Relaxed surfaces of OKN (Imm2)

Miller indices refer to the conventional cell with roughly a = 5.2 Å, b = 5.2 Å, c = 15.4 Å. A slab's termination, or an adsorbate's site, needn't be the most stable one. Unless it was free, the lattice is the bulk crystal's, which may come from another functional.

A (001) slab (8 K, 8 N and 8 O atoms), relaxed in r2SCAN+rVV10 with the first 9 atoms held:
24
Lattice="5.2368 0 0 0 5.4126 0 0 0 28.7167" pbc="T T F"
O 0 0 11.099
N 0 0 12.357
K 2.618 2.706 12.9
O 1.09 0 12.981
O 4.147 0 12.981
K 0 0 15.735
N 2.618 1.528 15.756
N 2.618 2.706 15.783
N 2.618 3.884 15.756
N 0 0 7.785
N 0 1.177 7.782
K 2.618 2.706 7.841
N 0 4.235 7.782
K 0 2.706 10.106
K 2.618 0 10.386
O 2.618 2.706 10.42
K 2.618 0 18.076
K 0 2.706 18.34
O 0 0 18.378
O 2.618 2.706 19.061
N 2.618 2.706 20.323
K 0 0 20.818
O 1.525 2.706 20.938
O 3.711 2.706 20.938

A (100) slab (16 K, 16 N and 16 O atoms), relaxed in r2SCAN+rVV10 with the first 22 atoms held:
48
Lattice="5.2368 0 0 0 15.9107 0 0 0 26.0352" pbc="T T F"
K 0 0.104 11.664
O 2.618 0.799 11.664
N 2.618 2.057 11.664
O 1.528 2.682 11.664
O 3.709 2.682 11.664
K 2.618 5.436 11.664
K 0 7.782 11.664
O 2.618 8.066 11.664
K 2.618 10.556 11.664
N 2.618 13.439 11.664
N 2.618 13.412 12.843
N 0 5.457 13.193
O 0 0.111 14.371
K 0 2.601 14.371
N 0 5.483 14.371
K 2.618 8.06 14.371
O 0 8.755 14.371
N 0 10.013 14.371
O 1.09 10.637 14.371
O 4.147 10.637 14.371
K 0 13.391 14.371
K 2.618 15.738 14.371
N 0 4.857 7.676
N 0 5.299 8.76
K 2.618 15.734 8.796
O 0 8.834 8.856
K 2.618 8.009 9.121
K 0 13.338 9.145
O 0 15.883 9.117
K 0 2.487 9.229
N 0 10.038 9.203
O 1.087 10.64 9.384
O 4.15 10.64 9.384
N 0 5.705 9.879
N 2.618 13.44 10.485
N 0 5.485 15.55
N 2.618 13.66 16.156
O 1.531 2.685 16.651
O 3.705 2.685 16.651
N 2.618 2.082 16.832
K 2.618 10.442 16.806
K 0 0.053 16.914
K 2.618 5.382 16.89
O 2.618 7.928 16.918
O 2.618 0.879 17.179
K 0 7.779 17.239
N 2.618 13.255 17.275
N 2.618 12.813 18.359

A (110) slab (12 K, 12 N and 12 O atoms), relaxed in r2SCAN+rVV10 with the first 14 atoms held:
36
Lattice="7.5312 0 0 -3.7656 7.9553 0 0 0 26.8507" pbc="T T F"
K 5.586 0.104 11.544
K -1.945 7.782 11.544
O -0.882 2.682 12.642
N 4.488 5.457 12.606
O 3.641 0.111 13.425
O -0.124 0.799 13.425
N -0.124 2.057 13.425
K 3.641 2.601 13.425
K -0.124 5.436 13.425
N 3.641 5.483 13.425
O 0.634 2.682 14.209
N 2.795 5.457 14.245
K 1.696 0.104 15.307
K 1.696 7.782 15.307
K 1.634 0.126 8.036
O 2.593 2.756 8.991
N -1.223 5.61 9.145
O 3.642 0.955 9.621
N 3.463 2.193 9.702
O -0.011 0.196 9.79
K 3.439 5.562 9.838
K -0.527 2.631 9.859
N -0.294 5.559 9.868
O 4.156 2.87 10.508
N 0.628 5.475 10.598
O 4.201 2.909 16.302
N -0.042 5.575 16.361
N 3.434 2.225 17.031
K -0.5 2.553 16.98
O 7.427 0.09 17.083
K 3.15 5.524 17.125
O 3.642 0.999 17.179
N -0.798 5.472 17.263
O 2.455 2.77 17.604
N -1.552 5.336 18.16
K 1.595 0.075 18.799

A (011) slab (24 K, 24 N and 24 O atoms), relaxed in r2SCAN+rVV10 with the first 34 atoms held:
72
Lattice="8.8016 0 0 -3.3285 10.3007 0 0 0 30.491" pbc="T T F"
N 5.065 0.031 12.754
N 4.125 2.939 12.754
N 3.739 4.052 12.762
N 3.401 5.181 12.754
N 2.461 8.089 12.754
N 2.075 9.203 12.762
O 7.558 2.442 13.338
O 5.894 7.593 13.338
K 2.493 0.806 13.481
K 0.829 5.956 13.481
O 0.782 3.097 13.785
O -0.882 8.247 13.785
N -0.355 2.729 14.179
N -2.019 7.88 14.179
K 5.393 1.743 15.235
K 3.729 6.893 15.235
O -0.595 2.652 15.409
O -2.259 7.802 15.409
O 3.016 0.974 16.057
K 2.189 3.552 16.055
O 1.352 6.125 16.057
K 0.525 8.702 16.055
K 0.765 0.247 16.836
K -0.899 5.397 16.836
N 6.623 0.534 17.729
N 5.683 3.442 17.729
N 5.297 4.556 17.737
N 4.959 5.684 17.729
N 4.019 8.593 17.729
N 3.633 9.706 17.737
O 0.314 2.946 18.313
O -1.35 8.096 18.313
K 4.051 1.309 18.455
K 2.387 6.459 18.455
N 0.074 10.1 7.997
N 0.414 9.01 8.274
N 0.745 7.917 8.574
K 0.691 0.241 8.666
O -0.745 2.722 8.687
K -0.952 5.561 8.669
O 6.275 7.792 8.83
N 7.015 2.388 9.311
N 5.214 7.45 9.41
O 6.114 3.232 9.52
O 6.896 1.214 9.735
O 5.014 6.239 9.673
O 4.371 8.318 9.729
K 4.027 1.251 10.362
K 2.252 6.516 10.408
K -0.821 8.271 11.021
O 1.531 0.533 11.061
K 0.73 3.079 11.094
O -0.163 5.574 11.081
K 6.299 4.912 11.749
K 4.688 10.079 11.793
O 0.67 8.711 18.839
N 1.326 2.616 18.961
O 2.293 3.405 19.081
N -0.517 8.47 19.176
O 1.376 1.459 19.469
K 7.027 2.224 19.905
K 5.452 7.249 20.01
O -0.857 8.604 20.384
K 2.536 9.38 20.719
N -1.617 5.088 20.755
O 4.856 1.508 20.936
K 4.251 4.195 20.901
O 3.145 6.781 20.926
N -0.755 4.42 21.214
K 2.674 0.947 21.729
N 0.107 3.751 21.655
K 1.077 6.39 22.029

A (101) slab (24 K, 24 N and 24 O atoms), relaxed in r2SCAN+rVV10 with the first 30 atoms held:
72
Lattice="8.8016 0 0 3.1158 9.9993 0 0 0 30.9326" pbc="T T F"
K 3.196 1.747 12.904
K 4.754 6.746 12.904
K 6.096 3.586 13.66
K 7.653 8.585 13.66
O 5.573 1.006 13.751
O 7.131 6.006 13.751
N 3.524 4.387 14.358
N 5.082 9.387 14.358
K 7.824 0.305 14.553
K 9.382 5.304 14.553
N 3.186 4.493 15.482
N 4.743 9.492 15.482
K 4.735 1.267 16.311
K 6.293 6.267 16.311
O 6.142 3.571 16.535
O 7.7 8.571 16.535
N 2.799 4.613 16.588
N 4.357 9.612 16.588
N 7.279 3.217 16.94
N 8.837 8.217 16.94
O 7.52 2 17.141
O 8.168 4.082 17.141
O 9.077 7 17.141
O 9.726 9.081 17.141
K 1.532 2.265 18.028
K 3.09 7.265 18.028
K 4.431 4.104 18.784
K 5.989 9.104 18.784
O 3.909 1.525 18.875
O 5.467 6.524 18.875
K 6.774 6.258 7.845
K 7.95 2.877 8.618
O 8.87 5.592 8.805
K 9.89 8.186 8.816
N 5.299 4.194 8.921
O 7.618 0.494 9.378
K 2.248 4.951 9.714
N 5.016 4.011 10.048
N 5.855 7.611 10.168
N 6.146 8.681 10.562
K 0.44 0.026 11.032
N 6.409 9.755 10.97
K 5.872 1.042 11.12
N 4.703 3.835 11.173
K 7.746 5.661 11.159
O 2.594 7.327 11.218
O 8.047 2.828 11.524
O 9.357 7.993 11.584
O 9.907 3.884 11.988
N 10.477 7.665 12.024
N 9.048 3 12.261
O 9.228 2.252 13.271
O 10.719 7.699 13.264
K 6.23 0.633 19.463
K 7.868 5.802 19.466
N 2.023 5.163 19.929
N 2.991 8.87 20.263
N 3.33 9.98 20.411
N 0.541 1.11 20.548
O 8.07 8.419 20.646
O 6.772 3.508 20.668
N 1.851 4.624 20.963
K 4.479 6.596 21.184
K 3.224 1.578 21.298
N 5.825 3.148 21.415
N 7.157 8.058 21.432
O 4.821 3.864 21.574
O 6.198 8.841 21.677
O 7.176 6.919 21.939
O 5.904 2.032 22.008
N 1.688 4.084 21.996
K 8.454 2.575 22.621
